Relaxed structures: C2/m AlNbO4(20-1) on Fd-3m Si(110)

3 cells of AlNbO4(20-1) on 4 of Si(110), with [1-32] along [1-1-1]; the film is strained by +4.0% and −3.6% in the plane and +0.1% along its normal. The learned potential PET-MAD placed the film on the substrate, for up to three pairs of terminations. DFT then relaxed up to 6 Å on each side of the interface, with the rest of the substrate held and the rest of the film rigid, and the same atoms of each slab alone.

The interface (24 Al, 8 H, 24 Nb, 96 O and 96 Si atoms), relaxed in r2SCAN+rVV10:
248
Lattice="7.6806 5.431 0 -7.6806 5.431 0 0 0 60.48" pbc="T T F"
H 0.008 2.223 7.571
H -5.749 4.58 7.571
H -1.909 4.58 7.571
H 1.932 4.58 7.571
H 5.772 4.58 7.571
H -3.832 7.654 7.571
H 0.008 7.654 7.571
H 3.848 7.654 7.571
Si 0.008 1.355 8.787
Si -5.753 5.451 8.786
Si -1.913 5.451 8.786
Si 1.927 5.451 8.786
Si 5.768 5.451 8.786
Si -3.832 6.786 8.787
Si 0.008 6.786 8.787
Si 3.849 6.786 8.787
Si -3.834 2.723 10.687
Si 0.006 2.723 10.687
Si 3.846 2.723 10.687
Si -5.754 4.077 10.685
Si -1.914 4.077 10.685
Si 1.927 4.077 10.685
Si 5.767 4.077 10.685
Si 0.006 8.154 10.687
Si 0.004 1.359 12.599
Si -5.758 5.435 12.601
Si -1.918 5.435 12.601
Si 1.922 5.435 12.601
Si 5.763 5.435 12.601
Si -3.836 6.79 12.599
Si 0.004 6.79 12.599
Si 3.844 6.79 12.599
Si -3.84 2.716 14.514
Si 0 2.716 14.514
Si 3.84 2.715 14.514
Si -5.76 4.073 14.514
Si -1.92 4.073 14.514
Si 1.92 4.073 14.514
Si 5.76 4.073 14.514
Si 0 8.146 14.514
Si 0 1.358 16.434
Si -5.76 5.431 16.434
Si -1.92 5.431 16.434
Si 1.92 5.431 16.434
Si 5.76 5.431 16.434
Si -3.84 6.789 16.434
Si 0 6.789 16.434
Si 3.84 6.789 16.434
Si -3.84 2.715 18.354
Si 0 2.716 18.354
Si 3.84 2.716 18.354
Si -5.76 4.073 18.354
Si -1.92 4.073 18.354
Si 1.92 4.073 18.354
Si 5.76 4.073 18.354
Si 0 8.146 18.354
Si 0 1.358 20.274
Si -5.76 5.431 20.274
Si -1.92 5.431 20.274
Si 1.92 5.431 20.274
Si 5.76 5.431 20.274
Si -3.84 6.789 20.274
Si 0 6.789 20.274
Si 3.84 6.789 20.274
Si -3.84 2.715 22.194
Si 0 2.716 22.194
Si 3.84 2.715 22.194
Si -5.76 4.073 22.194
Si -1.92 4.073 22.194
Si 1.92 4.073 22.194
Si 5.76 4.073 22.194
Si 0 8.146 22.194
Si 0 1.358 24.115
Si -5.76 5.431 24.115
Si -1.92 5.431 24.115
Si 1.92 5.431 24.115
Si 5.76 5.431 24.115
Si -3.84 6.789 24.115
Si 0 6.789 24.115
Si 3.84 6.789 24.115
Si -0.008 2.717 26.034
Si 3.802 2.718 26.031
Si -1.924 4.084 26.046
Si 1.892 4.081 26.038
Si 0 8.173 26.005
Si 1.916 9.5 26.034
Si 5.744 4.081 26.07
Si 3.831 8.134 26.061
Si -1.937 5.547 27.888
Si -3.932 6.737 27.906
Si 0.021 6.821 27.937
Si 0.039 1.359 27.993
Si -5.814 5.32 28.015
Si 1.845 5.341 28.02
Si 5.754 5.501 27.986
Si 3.757 6.726 27.981
Si 0.171 3.153 29.484
Si 0.163 8.52 29.543
Si -3.791 2.857 29.695
Si -1.891 4.2 29.749
Si -2.036 9.373 29.749
Si 3.731 2.647 29.767
Si -5.651 4.294 30.194
Si 2.052 4.275 30.172
O 5.191 4.464 31.345
O 4.368 7.702 31.303
O -3.201 6.057 32.048
Nb -2.973 4.236 32.343
Nb 4.685 6.079 32.335
Nb -2.998 7.892 32.321
O -1.318 7.949 33.03
O -1.421 4.116 33.212
O 6.194 6.29 33.256
O 3.309 2.81 33.404
O -4.418 3.917 33.383
O 3.296 5.924 33.42
O 0.588 2.47 34.002
O 0.532 6.061 34.004
O 0.526 9.735 34.001
Al 0.066 7.9 34.227
Al 0.108 0.68 34.274
Al 0.089 4.257 34.271
Al 2.229 2.487 34.927
Al -5.475 4.247 34.892
Al 2.177 6.072 34.954
O -5.809 6.085 35.124
O 1.809 4.278 35.229
O 1.787 7.88 35.177
O -0.813 0.659 35.849
O -0.835 4.265 35.844
O -0.859 7.895 35.806
O -3.822 4.276 35.877
O 3.852 6.098 35.899
O -3.819 7.871 35.889
O 1.208 2.45 36.703
O 1.187 6.087 36.723
O 1.208 9.708 36.688
Nb -2.37 4.266 36.933
Nb 5.319 6.079 36.935
Nb -2.362 7.884 36.935
Nb 1.06 4.265 37.328
Nb -6.619 6.078 37.324
Nb 1.062 7.899 37.323
O -2.507 2.455 37.562
O 5.17 4.267 37.552
O -2.502 6.074 37.562
O -0.472 0.63 38.408
O -0.472 4.251 38.408
O 2.516 4.289 38.377
O -5.164 6.099 38.377
O -0.472 7.871 38.408
O 2.516 7.91 38.377
O -3.077 4.265 39.057
O 4.604 6.075 39.057
O -3.077 7.886 39.057
Al 4.172 4.27 39.253
Al -3.508 6.08 39.253
Al 4.172 7.89 39.253
Al -1.291 4.263 40.054
Al 6.389 6.073 40.054
Al -1.292 7.883 40.054
O -1.721 2.454 40.253
O 5.96 4.265 40.253
O -1.721 6.075 40.253
O 0.365 0.624 40.933
O 0.365 4.245 40.933
O 3.353 4.284 40.898
O -4.327 6.094 40.898
O 0.365 7.865 40.933
O 3.353 7.905 40.898
O -2.29 4.269 41.75
O 5.391 6.08 41.75
O -2.29 7.89 41.75
Nb 1.827 4.261 41.983
Nb -5.854 6.072 41.983
Nb 1.827 7.882 41.983
Nb -2.419 2.455 42.377
Nb 5.262 4.265 42.377
Nb -2.419 6.075 42.377
O 1.696 2.448 42.609
O -5.984 4.259 42.609
O 1.696 6.069 42.609
O -0.957 2.479 43.429
O -0.957 6.099 43.429
O -0.957 9.72 43.429
O 3.735 4.251 43.46
O -3.946 6.061 43.46
O 3.735 7.871 43.46
O 1.13 4.265 44.108
O -6.55 6.075 44.108
O 1.13 7.886 44.108
Al 0.699 2.459 44.305
Al 0.699 6.08 44.305
Al 0.699 9.701 44.305
Al 2.916 4.263 45.105
Al -4.765 6.073 45.105
Al 2.916 7.883 45.105
O 2.487 2.454 45.304
O -5.194 4.265 45.304
O 2.487 6.075 45.304
O -0.12 2.474 45.95
O -0.12 6.094 45.95
O -0.12 9.715 45.95
O -3.108 2.434 45.985
O 4.572 4.245 45.985
O -3.108 6.055 45.985
O 1.914 4.265 46.803
O -5.766 6.075 46.803
O 1.914 7.886 46.803
Nb -1.65 2.449 47.03
Nb -1.65 6.07 47.03
Nb -1.65 9.691 47.03
Nb 1.795 2.454 47.437
Nb -5.885 4.264 47.437
Nb 1.796 6.075 47.437
O -1.775 4.259 47.66
O 5.906 6.07 47.66
O -1.775 7.88 47.66
O 0.262 2.448 48.527
O 3.26 2.452 48.473
O -4.42 4.263 48.473
O 0.262 6.068 48.527
O 3.26 6.073 48.473
O 0.262 9.689 48.527
O -2.401 2.449 49.208
O 5.28 4.26 49.208
O -2.401 6.07 49.208
Al -2.78 4.26 49.447
Al 4.901 6.071 49.447
Al -2.78 7.881 49.447
Al -0.656 2.449 50.099
Al -0.656 6.07 50.099
Al -0.656 9.69 50.099
O -1.123 4.26 50.371
O 6.558 6.07 50.371
O -1.123 7.88 50.371
O -3.887 4.26 50.979
O 3.794 6.07 50.979
O -3.887 7.88 50.979
O 0.858 2.454 51.177
O 0.858 6.075 51.177
O 0.858 9.695 51.177
Nb 2.399 2.448 52.083
Nb -5.282 4.259 52.083
Nb 2.399 6.069 52.083
O 2.458 4.26 52.876
O -5.222 6.07 52.876
O 2.458 7.88 52.876

The strained slab of C2/m AlNbO4(20-1) alone (24 Al, 24 Nb and 96 O atoms), relaxed in r2SCAN+rVV10:
144
Lattice="7.6806 5.431 0 -7.6806 5.431 0 0 0 34.56" pbc="T T F"
O -3.061 2.456 6.586
O 4.62 4.266 6.587
O -3.061 6.076 6.587
Nb -3.007 4.266 7.371
Nb 4.674 6.076 7.371
Nb -3.007 7.887 7.371
O -1.475 4.266 8.293
O 6.205 6.076 8.293
O -1.475 7.887 8.293
O 3.286 2.456 8.485
O -4.395 4.267 8.484
O 3.286 6.077 8.484
O 0.519 2.456 9.096
O 0.519 6.076 9.097
O 0.519 9.697 9.097
Al 0.051 0.646 9.365
Al 0.051 4.266 9.365
Al 0.051 7.887 9.365
Al 2.183 2.455 10.021
Al -5.498 4.266 10.02
Al 2.183 6.076 10.02
O 1.802 4.266 10.265
O -5.879 6.076 10.265
O 1.802 7.886 10.266
O -0.852 0.646 10.944
O -0.852 4.266 10.944
O -0.852 7.887 10.944
O -3.847 4.262 10.993
O 3.834 6.072 10.993
O -3.847 7.882 10.993
O 1.187 2.456 11.801
O 1.187 6.077 11.801
O 1.187 9.698 11.801
Nb -2.387 4.26 12.037
Nb 5.293 6.07 12.037
Nb -2.387 7.88 12.037
Nb 1.046 4.266 12.425
Nb -6.635 6.076 12.425
Nb 1.046 7.887 12.425
O -2.524 2.449 12.66
O 5.156 4.259 12.66
O -2.524 6.07 12.66
O -0.486 0.624 13.51
O -0.486 4.244 13.51
O 2.503 4.283 13.478
O -5.178 6.093 13.478
O -0.486 7.865 13.51
O 2.503 7.904 13.478
O -3.09 4.259 14.158
O 4.59 6.069 14.158
O -3.09 7.879 14.158
Al 4.159 4.263 14.355
Al -3.522 6.074 14.355
Al 4.159 7.884 14.355
Al -1.305 4.257 15.155
Al 6.375 6.067 15.155
Al -1.305 7.877 15.155
O -1.734 2.448 15.354
O 5.946 4.259 15.354
O -1.734 6.069 15.354
O 0.351 0.618 16.034
O 0.351 4.239 16.034
O 3.339 4.278 15.999
O -4.341 6.088 15.999
O 0.351 7.859 16.034
O 3.339 7.899 15.999
O -2.304 4.263 16.851
O 5.377 6.073 16.851
O -2.304 7.884 16.851
Nb 1.813 4.255 17.084
Nb -5.867 6.066 17.084
Nb 1.813 7.876 17.084
Nb -2.432 2.449 17.478
Nb 5.248 4.259 17.478
Nb -2.432 6.069 17.478
O 1.682 2.442 17.711
O -5.998 4.252 17.711
O 1.682 6.063 17.711
O -0.971 2.473 18.53
O -0.971 6.093 18.53
O -0.971 9.714 18.53
O 3.721 4.244 18.561
O -3.959 6.055 18.561
O 3.721 7.865 18.561
O 1.117 4.259 19.21
O -6.564 6.069 19.21
O 1.117 7.879 19.21
Al 0.685 2.453 19.406
Al 0.685 6.074 19.406
Al 0.685 9.694 19.406
Al 2.902 4.257 20.207
Al -4.779 6.067 20.207
Al 2.902 7.877 20.207
O 2.473 2.448 20.406
O -5.208 4.259 20.406
O 2.473 6.069 20.406
O -3.122 2.428 21.086
O -0.134 2.468 21.051
O 4.558 4.239 21.086
O -3.122 6.049 21.086
O -0.134 6.088 21.051
O -0.134 9.709 21.051
O 1.901 4.259 21.904
O -5.78 6.069 21.904
O 1.901 7.88 21.904
Nb -1.663 2.443 22.131
Nb -1.663 6.064 22.131
Nb -1.663 9.684 22.131
Nb 1.782 2.448 22.538
Nb -5.899 4.258 22.538
Nb 1.782 6.068 22.538
O -1.789 4.253 22.761
O 5.892 6.064 22.761
O -1.789 7.874 22.761
O 0.248 2.442 23.628
O 3.246 2.446 23.574
O -4.434 4.256 23.574
O 0.248 6.062 23.628
O 3.246 6.067 23.574
O 0.249 9.683 23.628
O -2.415 2.443 24.309
O 5.266 4.253 24.309
O -2.415 6.064 24.309
Al -2.793 4.254 24.549
Al 4.887 6.065 24.549
Al -2.793 7.875 24.549
Al -0.67 2.443 25.201
Al -0.67 6.064 25.201
Al -0.67 9.684 25.201
O -1.137 4.253 25.472
O 6.544 6.064 25.472
O -1.137 7.874 25.472
O -3.9 4.253 26.08
O 3.78 6.064 26.08
O -3.9 7.874 26.08
O 0.844 2.448 26.279
O 0.844 6.068 26.279
O 0.844 9.689 26.279
Nb 2.385 2.442 27.184
Nb -5.296 4.253 27.184
Nb 2.385 6.063 27.184
O 2.445 4.253 27.978
O -5.236 6.064 27.978
O 2.445 7.874 27.978
